Relaxed crystal structures

Cs3Na3Bi2 (R-3m), relaxed in r2SCAN+rVV10:
{"group": "R-3m", "cell": {"a": 6.975, "c": 26.802}, "sites": [["Cs", "3a", 0, 0, 0], ["Cs", "6c", 0, 0, 0.3961], ["Na", "9d", 0.5, 0, 0.5], ["Bi", "6c", 0, 0, 0.2536]]}

Cs2NaBi (P63/mmc), relaxed in r2SCAN+rVV10:
{"group": "P6_3/mmc", "cell": {"a": 5.862, "c": 12.489}, "sites": [["Na", "2b", 0, 0, 0.25], ["Cs", "4f", "1/3", "2/3", 0.5855], ["Bi", "2c", "1/3", "2/3", 0.25]]}

Cs2NaBi (F-43m), relaxed in r2SCAN+rVV10:
{"group": "F-43m", "cell": {"a": 8.723}, "sites": [["Bi", "4a", 0, 0, 0], ["Cs", "4b", 0.5, 0.5, 0.5], ["Cs", "4c", 0.25, 0.25, 0.25], ["Na", "4d", 0.75, 0.75, 0.75]]}

Na3As (Fm-3m), relaxed in r2SCAN+rVV10:
{"group": "Fm-3m", "cell": {"a": 7.044}, "sites": [["As", "4a", 0, 0, 0], ["Na", "4b", 0.5, 0.5, 0.5], ["Na", "8c", 0.25, 0.25, 0.25]]}

Na3Bi (Fm-3m), relaxed in r2SCAN+rVV10:
{"group": "Fm-3m", "cell": {"a": 7.564}, "sites": [["Bi", "4a", 0, 0, 0], ["Na", "4b", 0.5, 0.5, 0.5], ["Na", "8c", 0.25, 0.25, 0.25]]}

Na5LiBi2 (R-3m), relaxed in r2SCAN+rVV10:
{"group": "R-3m", "cell": {"a": 5.29, "c": 25.943}, "sites": [["Li", "3a", 0, 0, 0], ["Na", "3b", 0, 0, 0.5], ["Na", "6c", 0, 0, 0.1232], ["Na", "6c", 0, 0, 0.3735], ["Bi", "6c", 0, 0, 0.2504]]}

Na5LiBi2 (P4/mmm), relaxed in r2SCAN+rVV10:
{"group": "P4/mmm", "cell": {"a": 5.293, "c": 7.485}, "sites": [["Li", "1a", 0, 0, 0], ["Na", "1d", 0.5, 0.5, 0.5], ["Bi", "1c", 0.5, 0.5, 0], ["Bi", "1b", 0, 0, 0.5], ["Na", "4i", 0, 0.5, 0.2468]]}

Na2LiBi (R3m), relaxed in r2SCAN+rVV10:
{"group": "R3m", "cell": {"a": 5.193, "c": 25.397}, "sites": [["Li", "3a", 0, 0, 0], ["Li", "3a", 0, 0, 0.3666], ["Na", "3a", 0, 0, 0.4922], ["Na", "3a", 0, 0, 0.1205], ["Na", "3a", 0, 0, 0.8747], ["Na", "3a", 0, 0, 0.6223], ["Bi", "3a", 0, 0, 0.2498], ["Bi", "3a", 0, 0, 0.7438]]}

Na5LiBi2 (Pmm2), relaxed in r2SCAN+rVV10:
{"group": "Pmm2", "cell": {"a": 5.367, "b": 6.974, "c": 5.698}, "sites": [["Na", "1a", 0, 0, 0], ["Na", "2g", 0, 0.2583, 0.4481], ["Na", "2h", 0.5, 0.2481, 0.8294], ["Li", "1d", 0.5, 0.5, 0.2438], ["Bi", "1b", 0, 0.5, 0.9487], ["Bi", "1c", 0.5, 0, 0.3517]]}

Na3AuTe (P4/nmm), relaxed in r2SCAN+rVV10:
{"group": "P4/nmm", "origin": 1, "cell": {"a": 4.972, "c": 11.023}, "sites": [["Na", "2a", 0, 0, 0], ["Na", "4f", 0, 0, 0.3376], ["Te", "2c", 0, 0.5, 0.1676], ["Au", "2c", 0, 0.5, 0.51]]}

KNa4LiBi2 (R-3m), relaxed in r2SCAN+rVV10:
{"group": "R-3m", "cell": {"a": 5.376, "c": 26.531}, "sites": [["Li", "3a", 0, 0, 0], ["K", "3b", 0, 0, 0.5], ["Na", "6c", 0, 0, 0.1193], ["Na", "6c", 0, 0, 0.3711], ["Bi", "6c", 0, 0, 0.2517]]}
